Relaxed crystal structures

FeAuI4 (I-4), relaxed in r2SCAN:
{"group": "I-4", "cell": {"a": 6.305, "c": 11.768}, "sites": [["Fe", "2a", 0, 0, 0], ["Au", "2c", 0, 0.5, 0.25], ["I", "8g", 0.2267, 0.2489, 0.8784]]}

FeI2 (P-3m1), relaxed in PBE:
{"group": "P-3m1", "cell": {"a": 4.021, "c": 7.576}, "sites": [["Fe", "1a", 0, 0, 0], ["I", "2d", "1/3", "2/3", 0.2127]]}

Fe2OI2 (I4/mmm), relaxed in r2SCAN:
{"group": "I4/mmm", "cell": {"a": 4.031, "c": 14.971}, "sites": [["Fe", "4c", 0, 0.5, 0], ["O", "2a", 0, 0, 0], ["I", "4e", 0, 0, 0.3631]]}

FeI2 (Pnnm), relaxed in r2SCAN:
{"group": "Pnnm", "cell": {"a": 6.511, "b": 6.822, "c": 4.193}, "sites": [["Fe", "2a", 0, 0, 0], ["I", "4g", 0.2749, 0.3302, 0]]}

FeAuS2 (I-42d), relaxed in r2SCAN:
{"group": "I-42d", "cell": {"a": 5.555, "c": 10.535}, "sites": [["Au", "4a", 0, 0, 0], ["Fe", "4b", 0, 0, 0.5], ["S", "8d", 0.2869, 0.25, 0.125]]}

FeSeI (I212121), relaxed in r2SCAN:
{"group": "I2_12_12_1", "cell": {"a": 6.106, "b": 5.867, "c": 10.991}, "sites": [["Fe", "4c", 0, 0.25, 0.1408], ["Se", "4a", 0.2114, 0, 0.25], ["I", "4b", 0.25, 0.5003, 0]]}

FeSI (I212121), relaxed in r2SCAN:
{"group": "I2_12_12_1", "cell": {"a": 6.213, "b": 5.734, "c": 10.726}, "sites": [["Fe", "4c", 0, 0.25, 0.145], ["S", "4a", 0.1858, 0, 0.25], ["I", "4b", 0.25, 0.5, 0]]}

FeIBr2 (C2/c), relaxed in r2SCAN:
{"group": "I2/a", "cell": {"a": 10.087, "b": 6.456, "c": 7.016, "beta": 94.26}, "sites": [["Fe", "4a", 0, 0, 0], ["I", "4e", 0.25, 0.8297, 0], ["Br", "8f", 0.0733, 0.1859, 0.3151]]}

FeSeI (Cc), relaxed in r2SCAN:
{"group": "Cc", "cell": {"a": 8.419, "b": 8.579, "c": 6.652, "beta": 125.61}, "sites": [["Fe", "4a", 0, 0.8935, 0], ["Se", "4a", 0.8998, 0.8888, 0.2552], ["I", "4a", 0.3811, 0.8673, 0.2431]]}

FeSeI (I212121), relaxed in r2SCAN:
{"group": "I2_12_12_1", "cell": {"a": 5.722, "b": 5.498, "c": 12.326}, "sites": [["Fe", "4a", 0.7796, 0, 0.25], ["Se", "4c", 0, 0.25, 0.3582], ["I", "4c", 0, 0.25, 0.8789]]}

Fe2SeI4 (C2), relaxed in PBE:
{"group": "C2", "cell": {"a": 12.546, "b": 6.335, "c": 10.287, "beta": 130.54}, "sites": [["Se", "2a", 0, 0, 0], ["Fe", "4c", 0.9051, 0.8188, 0.0931], ["I", "4c", 0.7878, 0.0789, 0.1641], ["I", "4c", 0.0815, 0.6178, 0.3609]]}

FeAuSeI (I212121), relaxed in PBE:
{"group": "I2_12_12_1", "cell": {"a": 6.203, "b": 5.802, "c": 12.77}, "sites": [["Fe", "4c", 0, 0.25, 0.1246], ["Au", "4c", 0, 0.25, 0.7211], ["Se", "4a", 0.1791, 0, 0.25], ["I", "4b", 0.25, 0.4874, 0]]}

FeICl2 (C2), relaxed in PBE:
{"group": "C2", "cell": {"a": 14.544, "b": 6.033, "c": 8.109, "beta": 108.88}, "sites": [["Fe", "4c", 0.1671, 0, 0.8241], ["I", "4c", 0.3207, 0.2575, 0.901], ["Cl", "4c", 0.1764, 0.7932, 0.6156], ["Cl", "4c", 0.0391, 0.1967, 0.7827]]}

Fe2SeI4 (C2), relaxed in r2SCAN:
{"group": "C2", "cell": {"a": 12.665, "b": 6.067, "c": 9.624, "beta": 133.27}, "sites": [["Se", "2a", 0, 0, 0], ["Fe", "4c", 0.9107, 0.7913, 0.0978], ["I", "4c", 0.7989, 0.0435, 0.1908], ["I", "4c", 0.0957, 0.5637, 0.3864]]}
